Relaxed crystal structures

Cu2MgSiS4 (I-4), relaxed in r2SCAN:
{"group": "I-4", "cell": {"a": 5.291, "c": 10.65}, "sites": [["Cu", "2a", 0, 0, 0], ["Cu", "2c", 0, 0.5, 0.25], ["Mg", "2d", 0, 0.5, 0.75], ["Si", "2b", 0, 0, 0.5], ["S", "8g", 0.2538, 0.2755, 0.1153]]}

Cu2MgSiS4 (Cmcm), relaxed in r2SCAN:
{"group": "Cmcm", "cell": {"a": 8.991, "b": 9.067, "c": 7.648}, "sites": [["Cu", "8e", 0.3218, 0, 0], ["Mg", "4c", 0, 0.1691, 0.25], ["Si", "4c", 0, 0.8257, 0.25], ["S", "8g", 0.1893, 0.9717, 0.25], ["S", "8f", 0, 0.312, 0.9766]]}

Cu2AlBSe4 (Pc), relaxed in r2SCAN:
{"group": "Pn", "cell": {"a": 7.589, "b": 6.483, "c": 6.251, "beta": 90.16}, "sites": [["Cu", "2a", 0.625, 0.8489, 0.003], ["Cu", "2a", 0.8761, 0.3309, 0.0095], ["Al", "2a", 0.3711, 0.3206, 0.0012], ["B", "2a", 0.1239, 0.8232, -0.0013], ["Se", "2a", 0.1268, 0.818, 0.3336], ["Se", "2a", 0.3964, 0.3194, 0.3878], ["Se", "2a", 0.62, 0.8748, 0.3863], ["Se", "2a", 0.8513, 0.3232, 0.3892]]}

Cu2MgTiS4 (Pmn21), relaxed in r2SCAN:
{"group": "Pmn2_1", "cell": {"a": 7.671, "b": 6.534, "c": 6.269}, "sites": [["Cu", "4b", 0.2488, 0.3271, 0], ["Mg", "2a", 0, 0.1658, 0.4928], ["Ti", "2a", 0, 0.8248, 0.994], ["S", "2a", 0, 0.8133, 0.3588], ["S", "2a", 0, 0.1595, 0.8867], ["S", "4b", 0.2607, 0.344, 0.3648]]}
